Relaxed surfaces of La2Pd4Zn5 (Fmmm)

Miller indices refer to the conventional cell with roughly a = 5.4 Å, b = 9.5 Å, c = 16.7 Å. A slab's termination, or an adsorbate's site, needn't be the most stable one. Unless it was free, the lattice is the bulk crystal's, which may come from another functional.

A (133) slab with La4Zn3 beyond the crystal's formula (La12Pd16Zn23), relaxed in r2SCAN:
51
Lattice="9.2716 0 0 -2.4478 9.2004 0 0 0 28.1579" pbc="T T F"
La 7.058 3.434 8.111
Zn 0.067 0.975 8.346
La -0.05 7.834 8.581
Zn 6.953 0.558 9.518
Zn -0.036 4.923 9.706
Pd 5.269 2.488 9.993
La 2.307 2.685 10.231
Zn 4.701 0.007 10.45
Pd 8.601 2.51 10.356
La 4.539 6.521 10.599
Zn 6.771 9.106 10.577
Pd -1.656 6.728 10.677
Pd 1.502 6.681 10.707
Zn 6.832 4.317 10.993
Zn -0.044 8.611 11.692
Zn 4.614 3.703 12.162
Pd 0.812 1.291 12.583
Pd 3.961 1.265 12.688
La 7.001 1.54 12.775
Zn 2.309 8.003 12.83
Zn 6.936 7.967 12.939
La -0.016 5.202 12.975
Pd 3.061 5.546 13.029
Pd 6.198 5.466 13.197
Zn 2.36 3.116 13.418
Zn 4.636 7.385 14.079
Zn 0.088 2.454 14.74
Pd 5.522 0.103 14.961
Pd 8.658 0.023 15.129
La 2.464 0.367 15.182
Zn 2.336 6.803 15.219
Zn 6.963 6.766 15.328
La 4.719 4.03 15.383
Pd 7.758 4.305 15.47
Pd 1.636 4.278 15.574
Zn 7.105 1.867 15.996
Zn 0.044 6.159 16.465
Zn 4.887 1.253 17.165
Pd 1.656 8.042 17.481
Pd -1.502 8.089 17.451
Zn 2.501 5.664 17.581
La 4.733 8.249 17.559
Zn 7.019 5.562 17.708
Pd 3.119 3.059 17.801
La 0.141 2.884 17.927
Pd 6.45 3.081 18.165
Zn 2.483 0.646 18.452
Zn 4.766 5.011 18.64
La 0.05 6.936 19.576
Zn 2.381 4.594 19.812
La 4.662 2.136 20.047
